Relaxed crystal structures

Nb3Zn (Pm-3n), relaxed in r2SCAN:
{"group": "Pm-3n", "cell": {"a": 5.149}, "sites": [["Nb", "6c", 0.25, 0, 0.5], ["Zn", "2a", 0, 0, 0]]}

Nb3Cu (Pm-3n), relaxed in r2SCAN:
{"group": "Pm-3n", "cell": {"a": 5.103}, "sites": [["Nb", "6c", 0.25, 0, 0.5], ["Cu", "2a", 0, 0, 0]]}

Nb3Pd (Pm-3n), relaxed in r2SCAN:
{"group": "Pm-3n", "cell": {"a": 5.174}, "sites": [["Nb", "6c", 0.25, 0, 0.5], ["Pd", "2a", 0, 0, 0]]}

Nb3Al (Pm-3n), relaxed in PBEsol:
{"group": "Pm-3n", "cell": {"a": 5.144}, "sites": [["Nb", "6c", 0.25, 0, 0.5], ["Al", "2a", 0, 0, 0]]}

Nb3Al (P4/mmm), relaxed in r2SCAN:
{"group": "P4/mmm", "cell": {"a": 3.396, "c": 6.056}, "sites": [["Nb", "1a", 0, 0, 0], ["Nb", "2h", 0.5, 0.5, 0.2521], ["Al", "1b", 0, 0, 0.5]]}

Nb3Al (P42/n), relaxed in r2SCAN:
{"group": "P4_2/n", "origin": 2, "cell": {"a": 10.306, "c": 5.383}, "sites": [["Nb", "8g", 0.0404, 0.5588, 0.2241], ["Nb", "8g", 0.095, 0.2322, 0.0635], ["Nb", "8g", 0.1491, 0.6661, 0.696], ["Al", "8g", 0.0525, 0.2206, 0.5656]]}
